Relaxed structures from a DFT study of an O vacancy in amorphous Ga-Zn oxide (Ga:Zn = 1:5)

They can include metastable forms and reference structures, such as a clean host or a free molecule. Learned potentials proposed many of the starting structures, and made any amorphous part.

A periodic cell (Ga12O77Zn60, charge +2), relaxed in HSE06:
149
Lattice="12.244 0 0 0 12.244 0 0 0 12.244" pbc="T T T"
O 2.843 9.86 0.027
Ga 1.023 3.558 0.231
O 4.974 0.005 0.255
Ga 3.812 8.327 0.343
O 10.201 9.99 0.291
Zn 7.617 2.34 0.415
O 0.055 0.403 0.735
O 0.889 5.326 0.661
Ga 8.795 8.963 0.797
Zn 5.832 10.611 0.831
O 9.476 2.42 0.953
Zn 5.84 4.406 1.141
Zn 2.725 5.861 1.165
Zn 11.474 6.218 1.316
O 9.692 5.52 1.493
O 5.242 8.874 1.521
Zn 11.225 11.267 1.519
O 0.266 9.809 1.744
O 3.116 1.401 1.819
O 4.055 4.69 1.808
O 0.618 2.845 1.851
O 2.748 7.729 1.947
Zn 2.184 9.87 1.865
Ga 1.219 1.108 1.954
O 6.303 2.522 1.97
O 9.415 11.965 2.004
Zn 5.12 0.873 2.077
Ga 9.494 1.526 2.526
O 6.488 5.962 2.462
O 8.268 9.034 2.587
Zn 6.588 7.879 2.651
Zn 3.416 3.094 2.819
O 6.023 11.447 2.784
Zn 8.408 5.586 2.868
O 12.136 6.864 3.04
Zn 7.991 11.072 3.01
Zn 11.987 8.847 3.273
Zn 4.882 9.831 3.299
O 3.125 10.505 3.439
Zn 4.91 5.38 3.487
O 1.02 0.305 3.562
Zn 0.125 3.523 3.608
Zn 1.884 7.113 3.556
O 10.794 2.093 3.686
O 8.117 1.543 3.776
Ga 6.752 2.847 3.902
O 2.029 3.684 4.064
O 5.005 3.519 4.165
O 7.951 4.239 4.326
Zn 2.715 0.077 4.381
Zn 10.829 6.382 4.391
O 8.873 6.742 4.431
O 5.959 8.621 4.437
Zn 9.071 8.655 4.463
O 4.413 0.941 4.571
O 3.463 6.222 4.591
Zn 11.887 0.858 4.747
Zn 9.655 3.335 4.817
O 11.189 4.515 4.794
O 1.181 8.476 4.773
O 10.851 9.209 4.751
Zn 5.991 12.065 4.846
O 7.841 11.281 4.942
Zn 2.457 9.807 5.137
Zn 8.905 0.639 5.412
Ga 2.705 4.712 5.371
Zn 4.738 7.516 5.548
Zn 7.692 5.682 5.657
Ga 4.665 2.22 5.931
O 6.52 2.216 5.896
Zn 6.94 9.717 5.868
O 10.648 12.241 5.97
Ga 12.154 8.555 6.103
O 2.141 11.464 6.163
O 0.424 1.836 6.291
O 11.303 6.902 6.321
O 3.678 8.897 6.331
O 9.286 2.374 6.483
O 5.611 10.967 6.501
O 3.76 3.727 6.601
Zn 11.667 4.919 6.638
O 5.896 6.248 6.553
O 8.639 9.048 6.61
O 1.401 4.917 6.691
Zn 10.027 10.612 6.779
Zn 0.456 11.953 7.058
Zn 1.669 2.927 7.161
O 11.883 10.023 7.216
Zn 3.762 11.229 7.189
Zn 9.747 7.453 7.287
O 4.387 0.983 7.443
Zn 11.029 1.958 7.428
Ga 7.649 2.483 7.351
O 8.478 6.031 7.449
Zn 4.672 5.157 7.7
Zn 6.946 7.122 7.924
O 1.109 7.986 7.867
Ga 2.882 8.511 7.908
Zn 6.106 12.191 7.917
O 10.933 3.925 8.138
O 7.689 0.892 8.208
Zn 1.601 6.115 8.194
O 3.534 6.828 8.365
O 7.391 3.733 8.646
O 12.012 0.638 8.673
Zn 9.107 4.66 8.73
O 9.563 11.016 8.765
O 2.189 2.693 8.937
Zn 12.001 8.995 8.924
Zn 8.632 9.417 8.86
O 3.34 10.004 8.902
O 10.213 8.149 9.084
O 6.933 8.555 9.124
Zn 3.661 1.423 9.158
O 4.654 4.803 9.635
Zn 8.738 0.402 9.663
Zn 5.137 9.656 9.665
O 5.839 11.396 9.677
Zn 11.237 11.478 9.818
Zn 11.636 4.312 9.928
O 1.133 5.294 9.855
Zn 0.944 1.525 9.961
Zn 2.831 4.093 10.122
Zn 6.15 3.603 10.17
Zn 4.244 6.627 10.208
O 0.327 10.129 10.4
O 2.506 0.415 10.52
O 5.047 1.982 10.467
O 9.88 5.184 10.471
Zn 2.257 10.737 10.63
Zn 10.115 7.135 10.726
O 10.139 0.309 10.991
Ga 5.897 0.426 10.961
O 5.069 8.234 11.038
O 12.149 2.841 11.139
Zn 6.98 8.315 11.14
Zn 1.086 6.564 11.311
O 7.605 0.806 11.454
O 2.999 6.834 11.676
O 2.687 3.229 11.831
O 7.067 4.141 11.904
O 11.697 7.406 11.86
O 8.513 7.497 11.927
Zn 3.407 1.404 12.008
Zn 10.946 1.647 12.146
Zn 8.811 5.064 12.122
Zn 12.015 9.297 12.097
O 7.494 10.087 12.2
Zn 8.872 11.629 12.204

A periodic cell (Ga12O77Zn60, charge +2), relaxed in r2SCAN:
149
Lattice="12.244 0 0 0 12.244 0 0 0 12.244" pbc="T T T"
Zn 10.88 1.89 0.168
Ga 0.976 3.453 0.174
O 5.171 11.888 0.21
Zn 7.663 2.395 0.258
Ga 3.767 8.281 0.347
O 7.961 10.271 0.443
Zn 6.006 10.15 0.489
O 0.874 5.208 0.654
Ga 9.055 8.85 0.951
Zn 5.846 4.464 1.059
Zn 2.744 5.717 1.124
O 9.329 2.309 1.191
Zn 11.512 6.229 1.212
O 10.906 9.348 1.249
Zn 11.132 11.352 1.393
O 0.34 2.331 1.516
O 9.695 5.653 1.475
O 0.807 11.507 1.506
O 3.247 1.349 1.725
O 5.106 8.832 1.661
O 6.285 2.404 1.79
O 4.113 4.617 1.784
O 2.646 7.568 1.797
Zn 2.306 10.303 1.779
Zn 5.257 0.635 1.91
Ga 1.425 0.899 2.056
O 9.599 11.822 2.438
O 6.474 5.907 2.465
O 8.243 8.786 2.648
Zn 6.483 7.818 2.693
Ga 9.334 1.348 2.753
Zn 3.515 3.014 2.786
Zn 8.415 5.578 2.859
Zn 8.008 10.845 2.938
O 6.08 11.37 2.866
O 12.073 6.912 2.955
Zn 11.607 8.808 3.053
Zn 4.878 9.858 3.36
Zn 0.097 3.29 3.492
Zn 4.869 5.385 3.49
Zn 1.82 7.215 3.46
O 3.115 10.64 3.46
Ga 6.734 2.855 3.578
O 10.705 2.1 3.728
O 1.94 3.851 3.686
O 1.246 0.955 3.858
O 7.863 1.419 3.981
O 5.055 3.453 4.111
O 7.927 4.153 4.205
Zn 10.841 6.313 4.334
O 3.405 6.24 4.527
O 8.865 6.566 4.535
Zn 8.905 8.462 4.492
O 5.914 8.569 4.496
Zn 2.798 0.173 4.625
O 1.031 8.618 4.58
O 4.582 0.919 4.657
O 11.268 4.471 4.736
O 10.691 9.172 4.671
Zn 11.837 0.926 4.829
Zn 9.65 3.41 4.83
Zn 6.127 11.957 4.755
O 7.966 11.084 4.977
Zn 2.371 9.834 5.108
Ga 2.5 4.741 5.18
Zn 4.678 7.472 5.635
Zn 8.736 0.621 5.702
Zn 7.573 5.542 5.688
Ga 4.696 2.266 5.909
O 10.575 0.014 5.958
Zn 6.899 9.622 5.956
Zn 9.982 10.447 6.028
Ga 12.164 8.527 6.071
O 2.026 11.458 6.216
O 3.459 3.589 6.336
O 11.246 6.911 6.263
O 3.571 8.899 6.297
O 0.313 1.82 6.444
O 5.532 10.921 6.415
O 9.254 2.537 6.514
O 5.84 6.162 6.534
Zn 11.63 4.941 6.613
O 1.338 4.99 6.606
O 6.154 3.161 6.654
O 8.65 9.035 6.676
Zn 1.677 2.933 7.091
O 11.707 10.038 7.099
Zn 0.229 11.947 7.092
Zn 3.692 11.217 7.169
Zn 9.644 7.365 7.262
O 4.297 0.999 7.443
Zn 4.911 4.653 7.413
Zn 10.952 2.082 7.542
Ga 7.678 2.625 7.494
O 8.4 5.912 7.492
O 7.725 0.744 7.574
Zn 5.96 0.019 7.73
O 1.085 8.076 7.761
Ga 2.888 8.584 7.96
Zn 1.678 6.167 8.105
O 10.965 4.004 8.162
Zn 6.779 6.863 8.199
O 3.486 6.938 8.453
O 11.748 0.611 8.77
Zn 9.174 4.709 8.832
Zn 11.957 9.101 8.827
Zn 8.675 9.453 8.812
O 2.063 2.592 8.905
O 3.429 10.099 8.931
O 10.223 8.187 9.003
O 6.907 8.688 8.992
O 7.793 3.374 9.133
Zn 3.661 1.504 9.188
Zn 8.162 0.186 9.342
O 4.512 4.42 9.285
O 6.144 11.551 9.547
Zn 5.327 9.759 9.585
O 1.168 5.302 9.768
O 9.302 10.992 9.796
Zn 0.84 1.46 9.912
Zn 11.681 4.373 9.939
Zn 2.748 4.047 9.996
O 6.362 6.202 10.02
Zn 4.415 6.351 10.043
Zn 6.29 4.126 10.134
Zn 11.176 11.57 10.103
O 0.322 10.161 10.341
O 9.99 5.295 10.528
O 2.412 0.431 10.598
Zn 2.274 10.763 10.551
O 4.916 1.915 10.652
Zn 10.292 7.233 10.663
Zn 6.953 7.834 10.905
Ga 5.905 0.434 10.992
O 12.031 2.798 11.102
O 7.712 0.904 11.207
Zn 1.307 6.493 11.27
O 5.243 8.831 11.329
O 3.261 6.724 11.584
O 2.656 3.328 11.795
O 11.925 7.394 11.762
Zn 8.879 11.653 11.813
O 10.72 0.012 11.915
O 8.658 7.616 11.854
Zn 3.415 1.538 11.954
O 7.154 4.219 11.961
Zn 8.774 5.341 12.078
Zn 0.261 9.208 12.057
O 2.391 9.604 12.226

A periodic cell (Ga12O77Zn60, charge +2), relaxed in HSE06:
149
Lattice="12.244 0 0 0 12.244 0 0 0 12.244" pbc="T T T"
Zn 10.877 1.886 0.163
Ga 0.966 3.456 0.169
O 5.175 11.889 0.219
Zn 7.664 2.397 0.264
Ga 3.759 8.277 0.357
O 7.962 10.277 0.442
Zn 6.005 10.149 0.489
O 0.875 5.206 0.648
Ga 9.052 8.863 0.951
Zn 5.865 4.457 1.078
Zn 2.762 5.698 1.098
O 9.328 2.297 1.19
Zn 11.513 6.227 1.21
O 10.902 9.353 1.246
Zn 11.125 11.354 1.387
O 0.334 2.344 1.514
O 9.697 5.636 1.474
O 0.8 11.533 1.515
O 3.235 1.347 1.728
O 5.103 8.836 1.659
O 6.297 2.405 1.806
O 4.12 4.599 1.777
O 2.675 7.531 1.798
Zn 2.313 10.358 1.767
Zn 5.266 0.639 1.911
Ga 1.413 0.921 2.064
O 9.599 11.831 2.442
O 6.472 5.913 2.469
O 8.243 8.792 2.643
Zn 6.479 7.824 2.693
Ga 9.333 1.353 2.755
Zn 3.516 3.012 2.792
Zn 8.412 5.578 2.858
Zn 8.011 10.854 2.948
O 6.081 11.377 2.877
O 12.071 6.912 2.951
Zn 11.602 8.8 3.045
Zn 1.821 7.215 3.447
Zn 4.881 9.859 3.352
Zn 0.091 3.311 3.488
Zn 4.86 5.372 3.479
O 3.117 10.638 3.459
Ga 6.735 2.859 3.595
O 10.702 2.107 3.724
O 1.941 3.851 3.696
O 1.243 0.964 3.86
O 7.871 1.431 3.988
O 5.058 3.449 4.113
O 7.925 4.157 4.212
Zn 10.847 6.314 4.341
O 3.41 6.229 4.534
O 8.872 6.568 4.524
Zn 8.901 8.461 4.488
O 5.915 8.57 4.498
Zn 2.791 0.167 4.618
O 1.036 8.609 4.58
O 4.574 0.923 4.674
O 11.259 4.471 4.737
O 10.694 9.154 4.664
Zn 11.833 0.948 4.831
Zn 9.644 3.404 4.833
Zn 6.125 11.963 4.758
O 7.971 11.09 4.981
Zn 2.368 9.83 5.103
Ga 2.51 4.734 5.184
Zn 4.677 7.469 5.634
Zn 8.746 0.619 5.71
Zn 7.58 5.563 5.689
Ga 4.686 2.251 5.931
O 10.585 0.007 5.957
Zn 6.898 9.636 5.954
Zn 9.996 10.439 6.008
Ga 12.168 8.52 6.062
O 2.026 11.451 6.21
O 3.46 3.581 6.338
O 11.255 6.911 6.266
O 3.576 8.906 6.296
O 5.537 10.931 6.418
O 0.316 1.815 6.453
O 9.251 2.533 6.521
O 5.845 6.165 6.542
Zn 11.643 4.94 6.606
O 1.349 4.984 6.607
O 6.145 3.14 6.661
O 8.65 9.035 6.662
Zn 1.677 2.935 7.101
O 11.712 10.025 7.087
Zn 0.223 11.945 7.091
Zn 3.692 11.206 7.159
Zn 9.652 7.377 7.259
Zn 4.918 4.643 7.412
O 4.288 0.984 7.453
Zn 10.956 2.079 7.545
Ga 7.674 2.621 7.491
O 8.412 5.923 7.49
O 7.718 0.748 7.579
Zn 5.956 0.019 7.739
O 1.093 8.076 7.755
Ga 2.89 8.584 7.951
Zn 1.687 6.169 8.104
O 10.974 4.002 8.156
Zn 6.791 6.866 8.202
O 3.488 6.945 8.444
O 11.749 0.605 8.776
Zn 9.185 4.706 8.819
Zn 11.961 9.091 8.814
Zn 8.681 9.451 8.814
O 2.065 2.586 8.909
O 3.427 10.089 8.929
O 10.224 8.19 9.006
O 6.912 8.693 8.996
O 7.793 3.386 9.116
Zn 3.64 1.472 9.197
Zn 8.142 0.188 9.349
O 4.518 4.433 9.291
Zn 5.328 9.758 9.594
O 6.136 11.555 9.556
O 1.173 5.3 9.763
O 9.291 11.002 9.79
Zn 0.835 1.464 9.913
Zn 11.683 4.376 9.932
Zn 2.756 4.035 9.998
O 6.362 6.214 10.02
Zn 4.413 6.361 10.034
Zn 6.308 4.156 10.13
Zn 11.165 11.564 10.102
O 0.312 10.154 10.333
O 9.993 5.3 10.518
Zn 2.261 10.751 10.545
O 2.394 0.418 10.603
O 4.891 1.893 10.656
Zn 10.286 7.235 10.668
Zn 6.953 7.84 10.906
Ga 5.894 0.433 10.998
O 12.025 2.803 11.103
O 7.695 0.907 11.209
Zn 1.305 6.48 11.27
O 5.242 8.832 11.337
O 3.261 6.732 11.578
O 2.64 3.321 11.796
O 11.928 7.394 11.758
Zn 8.87 11.659 11.802
O 10.713 0.01 11.914
O 8.662 7.629 11.86
Zn 3.399 1.533 11.956
O 7.159 4.22 11.961
Zn 0.258 9.203 12.048
Zn 8.789 5.329 12.074
O 2.386 9.601 12.24

A periodic cell (Ga12O77Zn60, charge +2), relaxed in r2SCAN:
149
Lattice="12.244 0 0 0 12.244 0 0 0 12.244" pbc="T T T"
Zn 8.113 2.509 0.014
O 2.952 9.79 -0.001
O 10.207 9.957 0.231
Ga 0.877 3.45 0.288
O 5.093 0.066 0.363
Ga 3.865 8.209 0.351
O 0.803 5.248 0.62
Ga 8.692 9.021 0.637
Zn 2.773 5.515 0.836
Zn 5.811 10.577 0.767
O 9.737 2.492 0.942
O 12.125 0.224 0.963
Zn 11.468 6.224 1.291
Zn 5.916 4.193 1.413
O 9.666 5.575 1.518
O 5.305 8.863 1.504
O 0.405 9.704 1.596
Zn 2.225 10.19 1.723
Zn 11.033 10.996 1.744
O 3.031 1.212 1.779
O 4.053 4.518 1.855
O 9.217 12.052 1.869
O 0.846 2.743 1.991
O 3.148 7.236 1.962
Ga 1.141 0.891 2.097
Zn 4.933 0.822 2.267
O 6.43 6.008 2.402
Ga 9.72 1.505 2.471
Zn 2.936 3.078 2.487
O 8.239 9.114 2.467
O 5.948 2.561 2.569
Zn 6.691 7.922 2.643
Zn 8.369 5.681 2.886
Zn 4.533 6.116 2.937
O 5.914 11.463 2.912
O 12.171 6.937 2.996
Zn 7.897 11.151 2.96
Zn 12.065 8.894 3.241
Zn 4.907 9.733 3.303
O 3.146 10.255 3.32
Zn 1.906 7.182 3.473
O 11.086 1.603 3.668
O 10.731 10.216 3.709
O 1.112 12.214 3.675
O 8.504 1.845 3.84
Ga 6.95 2.822 4.051
Zn 0.273 2.937 4.176
O 2.203 3.474 4.208
Zn 9.319 8.881 4.201
Zn 10.89 6.255 4.28
O 9.027 6.911 4.334
Zn 11.546 12.01 4.347
O 7.901 4.399 4.392
O 6.013 8.587 4.457
O 3.431 6.272 4.579
O 1.132 8.571 4.742
O 4.17 1.002 4.762
Zn 9.643 3.344 4.779
O 11.228 4.388 4.773
O 7.771 11.463 4.894
Zn 5.765 12.005 4.864
Zn 2.417 10.048 5.024
Zn 2.201 0.81 5.067
Ga 2.865 4.683 5.38
Zn 8.937 0.627 5.468
Zn 7.705 5.924 5.635
Zn 4.716 7.548 5.617
O 6.487 2.228 5.789
Zn 7.059 9.738 5.766
O 0.705 1.865 5.96
O 10.718 12.208 6.11
Ga 4.639 2.068 6.187
O 11.348 6.898 6.225
O 8.888 9.129 6.201
Ga 0.327 8.275 6.345
O 3.562 8.959 6.28
O 2.152 11.469 6.335
O 4.151 3.814 6.417
O 9.321 2.395 6.461
O 5.938 6.319 6.532
O 5.67 10.907 6.528
Zn 11.727 4.966 6.607
O 1.539 4.979 6.654
Zn 10 10.585 6.893
O 11.856 9.821 7.106
Zn 0.44 11.689 7.129
Zn 11.159 1.764 7.15
Zn 9.732 7.563 7.152
Zn 3.833 11.134 7.249
Ga 7.666 2.499 7.288
Zn 1.307 3.059 7.332
O 8.516 6.131 7.41
O 4.509 0.901 7.622
Zn 5.14 4.903 7.745
O 11.582 3.59 7.942
O 7.801 0.848 8.05
O 1.224 7.924 7.971
Ga 3.031 8.53 7.969
Zn 6.229 12.058 7.982
Zn 6.813 7.113 8.081
Zn 1.907 6.005 8.255
O 6.973 3.738 8.417
O 3.687 6.879 8.355
O 12.074 0.542 8.59
O 9.633 10.966 8.809
O 2.209 2.589 8.901
O 10.221 8.131 9.032
Zn 12.002 8.947 8.953
O 3.456 10.02 8.97
Zn 8.331 5.069 9.055
O 6.943 8.771 9.053
Zn 8.672 9.425 9.158
Zn 3.712 1.408 9.276
Zn 8.816 0.433 9.565
O 4.394 4.641 9.562
Zn 11.519 4.196 9.791
O 1.035 5.238 9.789
O 6.716 6.038 9.8
O 5.821 11.509 9.773
Zn 0.952 1.45 9.909
Zn 5.293 9.704 9.857
Zn 11.319 11.445 9.851
Zn 2.661 4.021 10.14
Zn 4.418 6.52 10.151
Zn 5.979 3.814 10.321
O 9.776 5.089 10.381
O 0.402 10.099 10.358
O 2.497 0.393 10.597
O 4.995 2.066 10.647
Zn 10.183 7.041 10.626
Zn 2.362 10.689 10.613
O 10.183 0.301 10.923
Zn 6.937 7.643 10.879
Ga 5.946 0.543 11.057
O 12.136 2.75 11.098
O 5.1 8.189 11.073
Zn 1.073 6.507 11.243
O 7.711 0.958 11.269
O 2.995 6.757 11.57
O 11.695 7.364 11.789
O 2.615 3.284 11.931
O 8.562 7.459 11.857
Zn 3.398 1.423 12.056
Zn 11.071 1.472 12.146
O 7.078 4.105 12.063
Zn 8.707 5.325 12.141
Zn 12.027 9.273 12.053
O 7.506 10.248 12.125
Zn 8.875 11.677 12.143

A periodic cell (Ga12O77Zn60, charge +2), relaxed in HSE06:
149
Lattice="12.244 0 0 0 12.244 0 0 0 12.244" pbc="T T T"
Zn 8.099 2.496 0.019
O 10.201 9.952 0.238
Ga 0.884 3.45 0.287
Ga 3.867 8.209 0.345
O 5.097 0.068 0.362
O 0.807 5.243 0.62
Ga 8.686 9.025 0.639
Zn 2.772 5.525 0.84
Zn 5.813 10.576 0.763
O 9.722 2.482 0.946
O 12.116 0.239 0.978
Zn 11.471 6.221 1.292
Zn 5.918 4.2 1.424
O 9.666 5.574 1.513
O 5.298 8.865 1.501
O 0.406 9.707 1.585
Zn 2.227 10.18 1.711
Zn 11.034 10.993 1.738
O 3.026 1.214 1.776
O 4.049 4.518 1.849
O 9.214 12.055 1.876
O 0.848 2.748 1.986
O 3.148 7.237 1.96
Ga 1.138 0.905 2.098
Zn 4.939 0.829 2.255
O 6.431 6.014 2.413
Ga 9.719 1.503 2.472
Zn 2.931 3.079 2.487
O 8.235 9.112 2.464
O 5.954 2.568 2.578
Zn 6.679 7.933 2.649
Zn 8.374 5.688 2.888
Zn 4.524 6.11 2.93
O 5.908 11.469 2.917
O 12.171 6.942 2.996
Zn 7.892 11.152 2.961
Zn 12.084 8.903 3.233
Zn 4.899 9.744 3.289
O 3.13 10.234 3.318
Zn 1.908 7.176 3.477
O 11.074 1.612 3.674
O 10.739 10.212 3.703
O 1.107 12.235 3.672
O 8.501 1.846 3.836
Ga 6.957 2.826 4.055
Zn 0.273 2.938 4.188
O 2.201 3.482 4.207
Zn 9.319 8.885 4.199
Zn 10.9 6.253 4.284
O 9.038 6.912 4.331
Zn 11.546 12.017 4.345
O 7.907 4.398 4.392
O 6 8.596 4.455
O 3.433 6.262 4.58
O 1.128 8.563 4.748
O 4.172 1.01 4.775
Zn 9.644 3.339 4.781
O 11.226 4.389 4.777
O 7.774 11.466 4.892
Zn 5.77 12.015 4.866
Zn 2.421 10.03 5.029
Zn 2.203 0.799 5.07
Ga 2.868 4.677 5.381
Zn 8.944 0.632 5.458
Zn 7.706 5.924 5.634
Zn 4.716 7.543 5.616
O 6.489 2.237 5.79
Zn 7.054 9.749 5.76
O 0.713 1.866 5.969
O 10.717 12.204 6.106
Ga 4.646 2.069 6.191
O 11.354 6.9 6.229
O 8.885 9.132 6.2
Ga 0.325 8.277 6.346
O 3.566 8.954 6.287
O 2.15 11.458 6.332
O 4.152 3.81 6.416
O 9.32 2.394 6.464
O 5.939 6.321 6.537
O 5.671 10.918 6.527
Zn 11.737 4.963 6.6
O 1.547 4.976 6.656
Zn 10.003 10.584 6.896
Zn 11.166 1.762 7.146
Zn 9.736 7.564 7.145
O 11.856 9.817 7.107
Zn 0.441 11.686 7.132
Zn 3.833 11.132 7.244
Ga 7.669 2.494 7.286
Zn 1.303 3.065 7.342
O 8.52 6.136 7.405
O 4.504 0.905 7.621
Zn 5.15 4.893 7.744
O 11.582 3.592 7.943
O 1.226 7.929 7.964
Ga 3.028 8.531 7.968
Zn 6.22 12.07 7.986
O 7.795 0.854 8.053
Zn 6.822 7.105 8.085
Zn 1.907 6.013 8.25
O 6.986 3.733 8.415
O 3.68 6.888 8.361
O 12.08 0.539 8.592
O 9.621 10.966 8.809
O 2.213 2.589 8.903
Zn 12.003 8.944 8.948
Zn 8.337 5.071 9.047
O 10.223 8.126 9.033
O 3.455 10.015 8.965
O 6.95 8.767 9.053
Zn 8.684 9.412 9.167
Zn 3.71 1.406 9.278
Zn 8.8 0.423 9.572
O 4.398 4.647 9.562
Zn 11.526 4.191 9.793
O 1.043 5.238 9.785
O 6.723 6.031 9.796
Zn 5.298 9.696 9.839
O 5.816 11.507 9.775
Zn 11.304 11.453 9.845
Zn 0.958 1.453 9.906
Zn 2.668 4.016 10.142
Zn 4.409 6.525 10.15
Zn 5.978 3.811 10.318
O 9.78 5.092 10.378
O 0.387 10.1 10.352
O 2.494 0.388 10.597
O 4.997 2.06 10.643
Zn 10.182 7.042 10.634
Zn 2.353 10.684 10.608
O 10.175 0.302 10.928
Zn 6.935 7.634 10.871
Ga 5.941 0.538 11.055
O 12.139 2.749 11.107
O 5.103 8.188 11.075
Zn 1.077 6.492 11.245
O 7.701 0.951 11.269
O 2.999 6.76 11.575
O 11.703 7.361 11.783
O 2.614 3.279 11.93
O 8.558 7.469 11.856
Zn 12.015 9.269 12.05
Zn 3.393 1.417 12.053
Zn 11.062 1.475 12.146
O 7.078 4.099 12.069
Zn 8.71 5.321 12.137
O 7.508 10.254 12.133
O 2.958 9.785 12.236
Zn 8.876 11.681 12.156

A periodic cell (Ga12O77Zn60, charge +2), relaxed in r2SCAN:
149
Lattice="12.244 0 0 0 12.244 0 0 0 12.244" pbc="T T T"
Zn 9.073 4.502 0
Ga 0.868 3.37 0.053
O 7.481 10.327 0.068
Zn 8.912 11.685 0.081
Zn 6.209 5.446 0.213
O 2.502 9.73 0.171
O 4.845 12.005 0.255
Ga 3.597 8.233 0.439
Zn 5.607 10.21 0.435
Zn 7.429 2.256 0.546
O 10.162 9.967 0.538
O 0.755 5.124 0.574
Zn 2.684 5.458 0.704
Ga 8.612 9.027 0.725
O 9.385 2.53 0.981
O 4.473 4.871 0.992
O 0.366 2.086 1.248
Zn 11.443 6.144 1.304
O 9.678 5.455 1.533
O 4.954 8.883 1.717
O 3.353 1.601 1.755
Zn 4.562 3.18 1.813
O 2.958 7.076 1.923
O 0.219 9.941 1.887
Zn 2.069 10.367 1.921
Zn 5.059 0.519 2.068
O 6.241 2.162 2.107
O 6.521 6.223 2.058
O 9.312 12.081 2.119
Zn 10.7 10.723 2.315
Ga 1.674 1.893 2.524
O 8.104 9.142 2.547
Ga 9.511 1.642 2.59
Zn 4.626 5.983 2.676
Zn 6.509 8.034 2.666
Zn 8.268 5.604 2.799
O 12.115 6.772 3.048
Zn 7.826 11.127 3.025
O 5.89 11.374 3.059
Zn 12.078 8.709 3.344
Zn 4.765 9.8 3.437
O 1.182 0.464 3.54
Zn 1.833 6.846 3.526
O 2.997 10.501 3.572
O 10.882 2.138 3.683
O 1.867 3.445 3.653
O 4.907 3.76 3.716
O 8.204 1.763 3.916
Ga 6.614 2.874 3.962
O 10.562 9.703 4.044
Zn 8.981 8.589 4.246
O 7.729 4.349 4.302
Zn 10.719 6.327 4.347
O 3.472 6.036 4.382
O 8.791 6.717 4.372
Zn 0.094 3.425 4.475
O 5.864 8.531 4.521
Zn 2.673 0.006 4.613
Zn 11.898 0.763 4.646
Ga 3.334 4.179 4.583
O 4.337 0.905 4.767
Zn 9.417 3.327 4.799
O 1.103 8.307 4.839
O 10.89 4.539 4.974
O 7.801 11.343 5.017
Zn 5.904 11.981 4.959
Zn 2.384 9.675 5.222
Zn 8.898 0.593 5.517
Zn 4.677 7.315 5.576
Zn 7.575 5.733 5.721
O 6.361 2.366 5.928
Zn 6.911 9.621 5.902
O 10.748 12.13 5.883
O 0.275 2.141 6.046
Zn 10.135 10.315 5.985
Ga 4.586 1.942 6.259
O 3.596 3.523 6.329
O 11.11 6.957 6.292
O 8.705 9.007 6.288
O 2.031 11.334 6.296
Ga 0.186 8.199 6.43
O 3.554 8.685 6.372
O 9.227 2.295 6.48
O 1.181 4.947 6.61
O 5.795 6.106 6.648
O 5.537 10.827 6.581
Zn 11.483 5.016 6.782
Zn 1.63 3.094 7.027
O 11.721 9.779 7.11
Zn 0.234 11.661 7.061
Zn 9.527 7.528 7.312
Zn 3.693 11.113 7.337
Zn 11.01 2.001 7.378
Ga 7.6 2.451 7.371
Zn 4.505 4.97 7.54
O 8.372 6.015 7.531
O 4.391 0.786 7.674
Ga 2.915 8.374 8.046
Zn 6.21 11.988 7.969
Zn 1.625 5.939 8.136
O 1.08 7.903 8.065
O 7.694 0.841 8.204
O 10.759 3.875 8.154
Zn 6.72 6.615 8.438
O 3.495 6.672 8.412
O 11.858 0.538 8.527
O 7.308 3.691 8.656
O 2.059 2.489 8.776
Zn 8.995 4.641 8.829
Zn 11.764 8.994 9.016
O 3.304 9.919 8.984
O 6.808 8.509 9.067
Zn 8.486 9.392 9.11
O 10.07 8.064 9.153
O 9.41 10.951 9.184
Zn 3.603 1.389 9.302
O 4.368 4.324 9.337
Zn 5.171 9.59 9.673
O 5.838 11.353 9.73
Zn 8.636 0.373 9.809
Zn 0.811 1.37 9.802
O 1.045 5.225 9.833
Zn 11.562 4.292 9.862
Zn 11.136 11.476 9.898
Zn 2.596 3.924 9.985
Zn 6.047 3.588 10.173
Zn 4.213 6.215 10.2
O 6.123 6.088 10.433
O 0.233 10.112 10.436
O 2.342 0.339 10.585
O 9.882 5.103 10.555
O 4.949 1.89 10.654
Zn 2.19 10.632 10.678
O 12.033 2.717 10.922
Zn 10 7.057 10.852
Zn 6.759 7.843 11.032
Ga 5.868 0.332 11.062
O 10.23 0.35 11.195
Zn 0.964 6.568 11.225
O 5.025 8.693 11.394
O 7.577 0.826 11.477
O 2.901 6.865 11.472
O 2.61 3.248 11.795
O 7.21 3.927 11.832
O 11.661 7.428 11.92
O 8.416 7.56 11.917
Zn 3.32 1.355 11.995
Zn 10.899 1.763 12.242
Zn 11.962 9.361 12.238
